Relaxed point defects in HoY3Fe4Ge8O28 (P1)

Each is one defect in a periodic cell, named by the atoms that it adds and removes. Nearby atoms may have rearranged, and its site needn't be the most stable one. Unless it was free, the lattice is the bulk crystal's, which may come from another functional.

One interstitial Li atom (Fe8Ge16Ho2LiO56Y6), relaxed in PBEsol with the lattice free:
89
Lattice="-6.5015 -8.5796 0.1121 -4.9414 -0.1687 9.6085 -16.5898 8.3212 19.1575" pbc="T T T"
O -1.603 -1.005 1.033
Ge -4.852 -2.668 2.599
Ge -7.489 -6.815 2.996
O -4.777 -1.338 3.786
O -7.299 -5.299 3.898
Li -4.895 -2.717 5.192
O -4.282 0.115 5.776
O -10.625 -5.398 5.885
O -6.442 -3.784 5.943
O -7.041 -1.114 5.936
O -8.733 -7.211 6.619
Ge -10.566 -6.935 6.748
Ge -6.715 -2.449 7.069
Ge -7.322 1.559 7.436
Ge -10.031 -2.645 7.738
O -11.059 -6.919 8.418
O -7.889 -2.7 8.361
O -7.217 3.01 8.441
O -9.81 -1.083 8.529
O -7.03 0.191 8.526
O -9.967 -4.175 8.599
Ho -4.936 -0.184 9.47
Fe -8.29 -4.437 9.588
Fe -8.227 -0.921 9.656
Y -11.58 -5.167 9.756
O -13.103 -1.179 10.622
O -9.587 3.044 10.624
O -13.37 -4.298 10.713
O -9.445 0.216 10.679
O -11.96 -7.012 10.929
O -8.619 -2.655 10.896
O -11.301 -3.06 11.313
Ge -13.151 -2.717 11.478
Ge -9.29 1.659 11.691
Ge -16.358 -2.73 12.294
Ge -12.551 1.615 12.483
O -14.276 -6.704 12.712
O -10.429 1.514 13.059
O -13.542 -2.673 13.179
O -12.288 3.185 13.247
O -16.094 -4.15 13.329
O -16.201 -1.328 13.354
O -12.545 0.096 13.369
Y -14.077 -4.542 14.239
Fe -10.853 -0.136 14.336
Fe -10.755 3.282 14.413
Y -14.067 -0.969 14.571
O -15.578 2.987 15.372
O -11.991 4.451 15.4
O -18.61 -1.306 15.52
O -15.86 -0.082 15.502
O -14.443 -2.865 15.684
O -11.137 1.554 15.665
O -13.772 1.141 16.145
Ge -15.586 1.482 16.279
Ge -18.309 -2.715 16.552
Ge -18.87 1.47 17.082
Ge -14.99 5.899 17.318
O -16.811 -2.588 17.481
O -19.5 -2.846 17.878
O -16.061 1.548 17.951
O -18.553 0.084 18.139
O -18.736 2.909 18.099
O -15.071 4.348 18.149
O -21.266 -1.088 18.166
Ho -16.486 -0.299 19.084
Fe -13.364 3.974 19.071
Fe -19.745 -0.98 19.327
Y -16.617 3.272 19.288
O -20.965 0.137 20.339
O -21.131 2.963 20.289
O -18.36 4.207 20.251
O -17.028 1.4 20.418
O -20.134 -2.761 20.55
O -16.298 5.54 20.862
Ge -18.131 5.775 21.034
Ge -20.837 1.576 21.353
O -19.315 1.793 22.242
O -21.974 1.424 22.722
O -18.6 5.793 22.714
O -21.111 4.319 22.91
O -24.04 -0.038 22.999
Y -18.989 3.892 23.805
Fe -22.351 -0.345 23.964
Fe -22.266 3.074 24.095
Y -19.079 7.527 24.061
O -19.725 5.652 25.173
O -22.665 1.435 25.325
O -21.789 6.16 27.124
